Relaxed structures: In0.8125Al0.1875As/Al0.75Ga0.25As0.25Sb0.75 on In0.875Al0.125As(001)

Each layer is strained to the substrate's lattice, and an alloy is one quasirandom cell.

Bulk Al0.75Ga0.25As0.25Sb0.75, strained in its (001) plane (12 Al, 4 As, 4 Ga and 12 Sb atoms), relaxed in r2SCAN+rVV10:
32
Lattice="8.5334 0 0 0 8.5334 0 0 0 12.043" pbc="T T T"
Ga 0.032 4.26 0.591
Al 0.095 0.005 0.668
Al 4.256 4.258 0.721
Ga 4.17 0.004 0.83
As 2.094 0.01 2.187
Sb 6.424 0.002 2.195
Sb 2.104 4.263 2.211
Sb 6.443 4.257 2.209
Ga 2.112 2.036 3.646
Al 2.115 6.519 3.636
Ga 6.413 2.104 3.755
Al 6.409 6.421 3.764
Sb 0.033 2.092 5.253
Sb 4.226 2.096 5.252
Sb 0.039 6.444 5.263
Sb 4.219 6.438 5.268
Al 0.021 4.266 6.744
Al 4.244 4.264 6.795
Al 0.105 0.002 6.867
Al 4.149 0.003 6.909
As 2.092 0 8.348
Sb 6.427 0.001 8.325
Sb 2.102 4.264 8.347
Sb 6.432 4.265 8.338
Al 2.023 2.03 9.795
Al 2.024 6.5 9.797
Al 6.521 2.109 9.903
Al 6.52 6.423 9.904
As 0.042 2.099 11.298
Sb 4.237 2.087 11.278
As 0.042 6.433 11.304
Sb 4.237 6.442 11.287

A superlattice of the two layers (21 Al, 29 As, 8 Ga, 19 In and 19 Sb atoms), relaxed in r2SCAN:
96
Lattice="8.5334 0 0 0 8.5334 0 0 0 35.9706" pbc="T T T"
In -0.001 4.289 0.747
Al 4.263 4.287 0.73
In 4.299 8.512 0.737
In 8.492 8.515 0.86
As 2.24 4.266 2.141
As 6.293 4.372 2.193
As 2.17 8.532 2.27
As 6.35 8.428 2.382
In 2.185 2.171 3.73
In 6.354 2.183 3.718
Al 6.354 6.349 3.727
In 2.179 6.36 3.733
As 8.432 6.376 5.09
As 0.001 2.141 5.178
As 4.371 6.285 5.225
As 4.272 2.235 5.315
Al 4.285 4.28 6.688
In 8.52 4.282 6.68
In 4.285 8.507 6.684
In 8.515 8.505 6.673
As 2.238 4.275 8.082
As 6.299 4.263 8.107
As 2.142 8.523 8.202
As 6.393 8.53 8.229
In 2.181 2.175 9.698
In 6.363 2.173 9.698
In 2.18 6.356 9.691
In 6.36 6.355 9.692
As 0 6.37 11.148
As 8.527 2.155 11.179
As 4.286 2.238 11.315
As 4.272 6.29 11.287
Al 4.294 4.282 12.73
In 8.5 4.28 12.723
In 4.287 8.515 12.711
In 8.513 8.512 12.661
As 2.231 4.269 14.087
As 6.298 4.364 14.223
As 2.118 8.531 14.17
As 6.416 8.427 14.254
In 2.146 2.159 15.643
In 6.39 2.123 15.67
In 2.147 6.373 15.654
Al 6.389 6.403 15.674
As 4.356 6.422 17.12
As 8.448 6.391 17.103
As 0.013 2.14 17.184
As 4.255 2.11 17.201
Al 4.294 4.281 18.42
Ga 8.501 4.28 18.477
Al 0.078 8.52 18.466
Ga 4.207 8.521 18.518
Sb 2.144 4.287 19.939
As 2.132 8.52 19.906
Sb 6.407 0 19.973
Sb 6.382 4.26 20.041
Ga 2.141 2.039 21.357
Al 2.144 6.519 21.388
Ga 6.382 2.095 21.539
Al 6.382 6.433 21.556
Sb 0.05 2.092 22.972
Sb 4.207 2.091 23.03
Sb 0.05 6.448 22.999
Sb 4.209 6.446 23.062
Al 0.025 4.265 24.476
Al 0.111 0.008 24.6
Al 4.237 4.262 24.564
Al 4.14 0.008 24.685
As 2.08 0.003 26.098
Sb 6.435 0.006 26.067
Sb 2.089 4.266 26.101
Sb 6.441 4.266 26.083
Al 2.016 2.028 27.538
Al 2.017 6.508 27.542
Al 6.526 2.11 27.646
Al 6.525 6.429 27.648
As 0.044 2.092 29.042
Sb 4.232 2.087 29.008
Sb 4.231 6.45 29.024
As 0.045 6.447 29.052
Ga 0.047 4.261 30.353
Al 0.093 0.012 30.476
Al 4.235 4.258 30.489
Ga 4.165 0.013 30.613
Sb 6.448 4.262 31.923
As 2.103 0.023 31.997
Sb 6.411 0.011 31.992
Sb 2.093 4.259 32.003
Al 2.12 6.519 33.426
Ga 2.115 2.045 33.481
Ga 6.408 2.153 33.503
Al 6.408 6.386 33.505
Sb 8.523 2.095 35.037
Sb 4.27 2.205 35.039
Sb 4.242 6.322 35.006
Sb 0.019 6.447 35
